Relaxed structures: CuInSnTe4

In CuInSnTe4, a fraction x of the Te atoms was replaced by Se. Every composition used one cell of 7 atoms with 4 of these sites, and the atoms and the lattice relaxed.

CuInSnTe4 (I-4), relaxed in PBEsol (VASP):
{"group": "I-4", "cell": {"a": 6.041, "c": 12.129}, "sites": [["Cu", "2a", 0, 0, 0], ["In", "2d", 0, 0.5, 0.75], ["Sn", "2b", 0, 0, 0.5], ["Te", "8g", 0.2001, 0.7328, 0.1321]]}

CuInSnTe3Se (P1), relaxed in HSE06 (VASP):
7
Lattice="-2.9811 3.0689 6.1126 3.0159 -2.9391 6.0648 3.0215 2.9795 -6.0476" pbc="T T T"
Te 1.621 1.291 -1.536
Cu 5.978 0.073 0.061
Te 1.353 4.459 1.681
In 3.078 0.107 3.002
Te 1.449 1.812 4.519
Sn 0.067 0.027 6.116
Se 1.649 -1.392 7.576

CuInSnTe3Se (P1), relaxed in PBEsol (VASP):
7
Lattice="-2.9433 3.0294 6.0049 2.9496 -2.91 5.9487 2.9732 2.9403 -5.9455" pbc="T T T"
Te 1.599 1.189 -1.532
Cu 5.848 0.062 0.05
Te 1.228 4.379 1.666
In 3.016 0.102 2.941
Te 1.378 1.869 4.383
Sn 0.067 0.024 6.008
Se 1.711 -1.371 7.47

CuInSnTe2Se2 (P1), relaxed in PBEsol (VASP):
7
Lattice="-2.8551 2.9431 5.9074 3.0198 -2.8447 5.9409 2.8488 2.8387 -5.8581" pbc="T T T"
Te 1.583 1.144 -1.561
Te 1.167 4.208 1.698
In 2.971 0.116 2.997
Se 1.506 1.742 4.456
Sn 0.159 0.077 5.913
Cu 2.929 2.906 6.011
Se 1.783 -1.311 7.386

CuInSnTe2Se2 (P1), relaxed in r2SCAN (VASP):
7
Lattice="-2.8943 2.9738 5.9936 3.0628 -2.8946 6.0384 2.8905 2.891 -5.9537" pbc="T T T"
Te 1.572 1.216 -1.563
Te 1.248 4.305 1.672
In 3.015 0.119 3.046
Se 1.551 1.694 4.567
Sn 0.163 0.053 6.003
Cu 2.982 2.947 6.096
Se 1.748 -1.366 7.48

CuInSnTeSe3 (P1), relaxed in PBEsol (VASP):
7
Lattice="-2.9235 2.8777 5.8652 2.7695 -2.8146 5.7558 2.9634 2.8549 -5.8335" pbc="T T T"
Se 1.518 1.19 -1.443
Sn 2.873 2.85 -0.005
Cu 0.015 0.04 0.053
Se 1.255 4.215 1.494
In 2.873 -0.003 2.824
Te 1.23 1.798 4.187
Se 1.569 -1.331 7.308

CuInSnTeSe3 (P1), relaxed in r2SCAN (VASP):
7
Lattice="-2.9527 2.9152 5.946 2.8105 -2.8507 5.8415 2.9986 2.897 -5.9134" pbc="T T T"
Se 1.517 1.268 -1.434
Cu 0.018 0.037 0.047
Sn 2.905 2.895 0.001
Se 1.328 4.303 1.495
In 2.918 -0.005 2.864
Te 1.289 1.766 4.29
Se 1.535 -1.373 7.377

CuInSnSe4 (I-4), relaxed in HSE06 (VASP):
{"group": "I-4", "cell": {"a": 5.715, "c": 11.547}, "sites": [["Cu", "2a", 0, 0, 0], ["In", "2d", 0, 0.5, 0.75], ["Se", "8g", 0.2225, 0.7351, 0.1281], ["Sn", "2b", 0, 0, 0.5]]}

CuInSnSe4 (I-4), relaxed in PBEsol (VASP):
{"group": "I-4", "cell": {"a": 5.617, "c": 11.4}, "sites": [["Cu", "2a", 0, 0, 0], ["In", "2d", 0, 0.5, 0.75], ["Se", "8g", 0.2064, 0.7324, 0.1304], ["Sn", "2b", 0, 0, 0.5]]}

CuInSnSe4 (I-4), relaxed in r2SCAN (VASP):
{"group": "I-4", "cell": {"a": 5.691, "c": 11.547}, "sites": [["Cu", "2a", 0, 0, 0], ["In", "2d", 0, 0.5, 0.75], ["Se", "8g", 0.2163, 0.737, 0.1279], ["Sn", "2b", 0, 0, 0.5]]}
